Relaxed structures: R-3m MgAl2Se4(0001) on Pn-3m Cu2O(111)

7 cells of MgAl2Se4(0001) on 3 of Cu2O(111), with [41-50] along [1-21]; the film is strained by +1.3% and +1.3% in the plane and −0.4% along its normal. The learned potential PET-MAD placed the film on the substrate, for up to three pairs of terminations. DFT then relaxed up to 6 Å on each side of the interface, with the rest of the substrate held and the rest of the film rigid, and the same atoms of each slab alone.

The interface (28 Al, 108 Cu, 14 Mg, 54 O and 56 Se atoms), relaxed in r2SCAN+rVV10:
260
Lattice="0 10.3853 0 -8.9939 -5.1927 0 0 0 60.48" pbc="T T F"
O -2.997 1.243 7.817
O -5.995 6.436 7.817
O 0.001 6.436 7.817
Cu -6.021 -2.27 8.483
Cu -4.477 0.443 8.471
Cu -7.505 0.474 8.488
Cu -1.509 0.474 8.488
Cu -3.023 2.923 8.483
Cu -7.475 5.636 8.471
Cu -1.479 5.636 8.471
Cu -4.507 5.667 8.488
Cu -0.025 8.116 8.483
Cu -8.928 -2.817 8.7
Cu -5.93 2.376 8.7
Cu -2.932 7.569 8.7
O -5.997 -0.485 8.973
O -2.999 4.707 8.973
O -0.001 9.9 8.973
O -3.014 -1.74 10.263
O -6.012 3.453 10.263
O -0.016 3.453 10.263
Cu -5.992 -0.223 10.812
Cu -3.006 -0.016 10.841
Cu -8.989 4.969 10.812
Cu -2.994 4.97 10.812
Cu -6.004 5.177 10.841
Cu -0.008 5.177 10.841
Cu -7.521 -2.576 10.935
Cu -4.494 -2.589 10.928
Cu -7.492 2.603 10.928
Cu -4.523 2.617 10.935
Cu -1.496 2.603 10.928
Cu -1.525 7.809 10.935
O -3.011 1.713 11.448
O -6.009 6.906 11.448
O -0.013 6.906 11.448
O -5.996 0 12.647
O 0 0 12.647
O -2.998 5.193 12.647
Cu -5.996 -3.462 13.259
Cu -7.495 -0.865 13.259
Cu -4.497 -0.865 13.259
Cu -1.499 -0.865 13.259
Cu -5.996 1.731 13.259
Cu -2.998 1.731 13.259
Cu 0 1.731 13.259
Cu -7.495 4.327 13.259
Cu -4.497 4.327 13.259
Cu -1.499 4.327 13.259
Cu -2.998 6.923 13.259
Cu 0 6.924 13.259
O -2.998 -1.731 13.87
O -5.996 3.462 13.87
O 0 3.462 13.87
O -5.996 -3.462 15.094
O -2.998 1.731 15.094
O 0 6.924 15.094
Cu -7.495 -4.327 15.706
Cu -5.996 -1.731 15.706
Cu -2.998 -1.731 15.706
Cu -7.495 0.865 15.706
Cu -4.497 0.865 15.706
Cu -1.499 0.865 15.706
Cu -5.996 3.462 15.706
Cu -2.998 3.462 15.706
Cu 0 3.462 15.706
Cu -4.497 6.058 15.706
Cu -1.499 6.058 15.706
Cu 0 8.654 15.706
O -5.996 0 16.318
O 0 0 16.318
O -2.998 5.193 16.318
O -2.998 -1.731 17.542
O -5.996 3.462 17.542
O 0 3.462 17.542
Cu -7.495 -2.596 18.154
Cu -4.497 -2.596 18.154
Cu -5.996 0 18.154
Cu -2.998 0 18.154
Cu 0 0 18.154
Cu -7.495 2.596 18.154
Cu -4.497 2.596 18.154
Cu -1.499 2.596 18.154
Cu -5.996 5.193 18.154
Cu -2.998 5.193 18.154
Cu 0 5.193 18.154
Cu -1.499 7.789 18.154
O -5.996 -3.462 18.766
O -2.998 1.731 18.766
O 0 6.924 18.766
O -5.996 0 19.99
O 0 0 19.99
O -2.998 5.193 19.99
Cu -5.996 -3.462 20.602
Cu -7.495 -0.865 20.602
Cu -4.497 -0.865 20.602
Cu -1.499 -0.865 20.602
Cu -5.996 1.731 20.602
Cu -2.998 1.731 20.602
Cu 0 1.731 20.602
Cu -7.495 4.327 20.602
Cu -4.497 4.327 20.602
Cu -1.499 4.327 20.602
Cu -2.998 6.923 20.602
Cu 0 6.924 20.602
O -2.998 -1.731 21.214
O -5.996 3.462 21.214
O 0 3.462 21.214
O -5.996 -3.462 22.438
O -2.998 1.731 22.438
O 0 6.923 22.438
Cu -7.495 -4.327 23.05
Cu -5.996 -1.731 23.05
Cu -2.998 -1.731 23.05
Cu -7.495 0.865 23.05
Cu -4.497 0.865 23.05
Cu -1.499 0.865 23.05
Cu -5.996 3.462 23.05
Cu -2.998 3.462 23.05
Cu 0 3.462 23.05
Cu -4.497 6.058 23.05
Cu -1.499 6.058 23.05
Cu 0 8.654 23.05
O -8.992 -5.192 23.636
O -5.997 0.001 23.636
O -2.998 5.191 23.636
O -2.994 8.656 24.849
O -8.991 -1.731 24.894
O -5.991 3.463 24.869
Cu -4.528 -2.61 25.437
Cu -2.989 0.039 25.438
Cu -1.464 7.767 25.436
Cu -8.934 -5.138 25.461
Cu -7.487 -2.595 25.548
Cu -8.993 0.003 25.548
Cu -6.067 0.022 25.461
Cu -7.502 2.594 25.529
Cu -4.483 2.588 25.53
Cu -2.975 5.117 25.461
Cu -5.987 5.206 25.529
Cu -1.496 2.592 25.55
O -5.993 -3.449 26.221
O -2.984 1.726 26.225
O -0.004 6.918 26.22
O -8.915 -5.057 27.294
O -6.141 -0.004 27.294
O -2.908 5.064 27.293
Cu -4.547 -0.891 27.52
Cu -1.487 -0.802 27.52
Cu -2.939 6.888 27.52
Cu -6.095 1.802 27.664
Cu -4.496 4.204 27.664
Cu -7.375 4.385 27.665
O -2.991 8.655 27.846
Cu -8.88 -3.316 27.881
Cu -7.666 -0.847 27.88
Cu -1.416 4.165 27.882
Cu -6.172 -3.035 28.062
Cu -2.528 1.68 28.064
Cu -0.267 6.553 28.061
O -5.987 3.464 28.36
O -8.985 -1.73 28.903
Se -6.535 -2.603 30.353
Se -1.971 1.782 30.354
Se -0.455 6.021 30.352
Se -5.622 1.197 30.511
Se -8.13 4.284 30.512
Se -4.203 4.912 30.511
Se -2.986 8.657 30.634
Al -8.982 -1.729 30.737
Al -5.086 -0.974 31.546
Al -1.283 -0.287 31.546
Al -7.693 2.073 31.504
Al -3.926 2.68 31.505
Al -6.334 5.639 31.505
Al -2.59 6.46 31.546
Se -8.982 -1.727 33.146
Se -5.152 -0.997 33.822
Se -1.27 -0.215 33.822
Se -7.706 1.991 33.785
Se -3.845 2.711 33.786
Se -6.399 5.695 33.785
Se -2.534 6.417 33.822
Mg -6.84 -2.469 35.163
Mg -5.555 1.24 35.163
Mg -1.701 1.982 35.163
Mg -8.125 4.207 35.163
Mg -4.27 4.949 35.163
Mg -0.416 5.691 35.163
Mg -2.985 8.658 35.163
Se -8.553 -3.953 36.584
Se -7.269 -0.244 36.584
Se -3.414 0.498 36.584
Se -5.984 3.465 36.584
Se -2.129 4.207 36.584
Se -4.699 7.174 36.584
Se -0.844 7.916 36.584
Al -8.554 -3.952 38.873
Al -7.269 -0.243 38.873
Al -3.415 0.499 38.873
Al -5.984 3.466 38.873
Al -2.13 4.208 38.873
Al -4.7 7.175 38.873
Al -0.845 7.917 38.873
Se -6.84 -2.469 39.902
Se -5.556 1.241 39.902
Se -1.701 1.982 39.902
Se -8.125 4.208 39.902
Se -4.271 4.95 39.902
Se -0.416 5.691 39.902
Se -2.986 8.659 39.902
Se -8.555 -3.952 43.223
Se -7.27 -0.243 43.223
Se -3.415 0.498 43.223
Se -5.985 3.466 43.223
Se -2.13 4.207 43.223
Se -4.7 7.175 43.223
Se -0.845 7.916 43.223
Al -6.841 -2.469 44.254
Al -5.557 1.24 44.254
Al -1.702 1.982 44.254
Al -8.126 4.207 44.254
Al -4.272 4.949 44.254
Al -0.417 5.691 44.254
Al -2.987 8.658 44.254
Se -6.839 -2.469 46.542
Se -5.555 1.24 46.542
Se -1.7 1.982 46.542
Se -8.124 4.208 46.542
Se -4.27 4.949 46.542
Se -0.415 5.691 46.542
Se -2.985 8.658 46.542
Mg -8.553 -3.953 47.964
Mg -7.268 -0.243 47.964
Mg -3.414 0.498 47.964
Mg -5.983 3.466 47.964
Mg -2.129 4.207 47.964
Mg -4.699 7.175 47.964
Mg -0.844 7.917 47.964
Se -8.981 -1.729 49.381
Se -5.127 -0.987 49.381
Se -1.272 -0.245 49.381
Se -7.697 1.98 49.381
Se -3.842 2.722 49.381
Se -6.412 5.689 49.381
Se -2.557 6.431 49.381
Al -8.971 -1.735 51.668
Al -5.116 -0.993 51.668
Al -1.262 -0.251 51.668
Al -7.686 1.974 51.668
Al -3.831 2.716 51.668
Al -6.401 5.683 51.668
Al -2.546 6.425 51.668
Se -8.542 -3.961 52.705
Se -7.257 -0.252 52.705
Se -3.403 0.489 52.705
Se -5.973 3.457 52.705
Se -2.118 4.199 52.705
Se -4.688 7.166 52.705
Se -0.833 7.908 52.705

The strained slab of R-3m MgAl2Se4(0001) alone (28 Al, 14 Mg and 56 Se atoms), relaxed in r2SCAN+rVV10:
98
Lattice="0 10.3853 0 -8.9939 -5.1927 0 0 0 35.84" pbc="T T F"
Se -6.832 -2.472 6.781
Se -5.548 1.238 6.782
Se -1.692 1.977 6.779
Se -8.117 4.203 6.78
Se -4.263 4.945 6.779
Se -0.41 5.687 6.779
Se -2.978 8.655 6.779
Al -8.975 -1.731 7.816
Al -5.119 -0.989 7.817
Al -1.266 -0.248 7.817
Al -7.691 1.977 7.817
Al -3.834 2.72 7.818
Al -6.405 5.686 7.817
Al -2.55 6.429 7.817
Se -8.978 -1.72 10.103
Se -5.123 -0.978 10.103
Se -1.268 -0.236 10.103
Se -7.693 1.99 10.103
Se -3.838 2.731 10.103
Se -6.408 5.698 10.103
Se -2.554 6.44 10.103
Mg -6.836 -2.461 11.52
Mg -2.982 -1.719 11.52
Mg -5.551 1.248 11.52
Mg -1.697 1.99 11.52
Mg -8.121 4.215 11.52
Mg -4.266 4.957 11.52
Mg -0.412 5.699 11.52
Se -8.55 -3.945 12.941
Se -7.265 -0.236 12.941
Se -3.41 0.506 12.941
Se -5.98 3.473 12.941
Se -2.125 4.215 12.941
Se -4.695 7.182 12.941
Se -0.841 7.924 12.941
Al -8.55 -3.944 15.229
Al -7.265 -0.235 15.229
Al -3.411 0.507 15.229
Al -5.981 3.474 15.229
Al -2.126 4.216 15.229
Al -4.696 7.183 15.229
Al -0.841 7.925 15.229
Se -6.837 -2.461 16.259
Se -2.982 -1.719 16.259
Se -5.552 1.248 16.259
Se -1.697 1.99 16.259
Se -8.121 4.216 16.259
Se -4.267 4.957 16.259
Se -0.412 5.699 16.259
Se -8.551 -3.945 19.58
Se -7.266 -0.236 19.58
Se -3.411 0.506 19.58
Se -5.981 3.474 19.58
Se -2.126 4.215 19.58
Se -4.696 7.183 19.58
Se -0.842 7.924 19.58
Al -6.838 -2.461 20.61
Al -2.983 -1.719 20.61
Al -5.553 1.248 20.61
Al -1.698 1.99 20.61
Al -8.122 4.215 20.61
Al -4.268 4.957 20.61
Al -0.413 5.699 20.61
Se -6.835 -2.461 22.899
Se -2.981 -1.719 22.899
Se -5.551 1.248 22.899
Se -1.696 1.99 22.899
Se -8.12 4.215 22.899
Se -4.266 4.957 22.899
Se -0.411 5.699 22.899
Mg -8.549 -3.945 24.321
Mg -7.264 -0.236 24.321
Mg -3.41 0.506 24.321
Mg -5.979 3.473 24.321
Mg -2.125 4.215 24.321
Mg -4.695 7.183 24.321
Mg -0.84 7.924 24.321
Se -8.977 -1.721 25.737
Se -5.123 -0.979 25.737
Se -1.268 -0.237 25.737
Se -7.693 1.988 25.737
Se -3.838 2.73 25.737
Se -6.408 5.697 25.737
Se -2.553 6.439 25.737
Al -8.967 -1.727 28.024
Al -5.112 -0.985 28.024
Al -1.258 -0.243 28.024
Al -7.682 1.982 28.024
Al -3.828 2.724 28.024
Al -6.397 5.691 28.024
Al -2.543 6.433 28.024
Se -8.538 -3.953 29.061
Se -7.253 -0.244 29.061
Se -3.399 0.497 29.061
Se -5.969 3.465 29.061
Se -2.114 4.207 29.061
Se -4.684 7.174 29.061
Se -0.829 7.915 29.061
